Relaxed point defects in K3TaO4 (Pnma)

Each is one defect in a periodic cell, named by the atoms that it adds and removes. Nearby atoms may have rearranged, and its site needn't be the most stable one. Unless it was free, the lattice is the bulk crystal's, which may come from another functional.

One interstitial H atom (HK24O32Ta8, charge +1), loosely relaxed in r2SCAN+rVV10:
65
Lattice="6.6835 -8.3349 0 6.6835 8.3349 0 6.6835 0 10.036" pbc="T T T"
Ta 10.961 2.131 0.139
Ta 4.415 2.194 0.095
O 5.659 3.633 0.344
O 5.366 0.662 0.435
O 5.301 -4.701 0.475
O 12.055 0.676 0.492
K 5.655 -2.05 0.657
K 12.273 -1.946 0.755
O 9.516 2.122 1.322
O 3.005 2.238 1.291
O 2.883 -2.102 1.661
O 9.638 -2.098 1.654
K 7.553 -4.336 2.074
K 7.584 0.2 2.065
K 14.245 0.218 2.096
K 7.616 3.973 2.284
K 4.225 0.267 2.924
K 10.931 -4.332 2.978
K 10.875 0.248 2.966
K 10.929 3.97 2.956
O 12.987 -2.091 3.348
O 6.307 -2.023 3.296
O 6.174 2.106 3.714
O 12.851 2.094 3.678
K 9.051 -2.094 4.311
K 9.061 6.258 4.357
O 8.675 -4.786 4.529
O 15.341 0.6 4.53
O 8.633 0.55 4.569
O 8.694 3.485 4.621
Ta 7.585 2.031 4.937
Ta 14.28 2.082 4.876
Ta 5.79 -2.018 5.101
Ta 12.462 -2.069 5.154
O 11.358 4.866 5.407
O 11.383 -3.535 5.508
O 11.399 -0.588 5.494
O 4.744 -0.534 5.463
K 11.004 -6.228 5.716
K 10.999 2.089 5.678
O 7.198 -2.094 6.331
O 13.89 -2.078 6.352
O 7.078 2.034 6.745
O 13.759 2.097 6.682
K 9.125 -3.991 7.051
K 9.147 -0.248 7.099
K 15.862 -0.234 7.062
K 9.13 4.375 7.076
K 12.412 4.36 7.749
K 12.479 -0.204 7.939
K 12.514 -3.991 7.955
K 5.788 -0.18 7.969
O 10.509 2.135 8.368
O 17.103 2.112 8.376
O 10.391 -2.189 8.747
O 17.222 -2.107 8.705
K 14.46 1.926 9.273
K 14.44 -6.265 9.377
O 14.687 -0.665 9.539
O 14.745 -3.613 9.554
O 8.014 -0.656 9.605
O 14.448 4.694 9.652
Ta 8.99 -2.164 9.941
Ta 15.78 -2.119 9.891
H 13.494 4.221 9.988
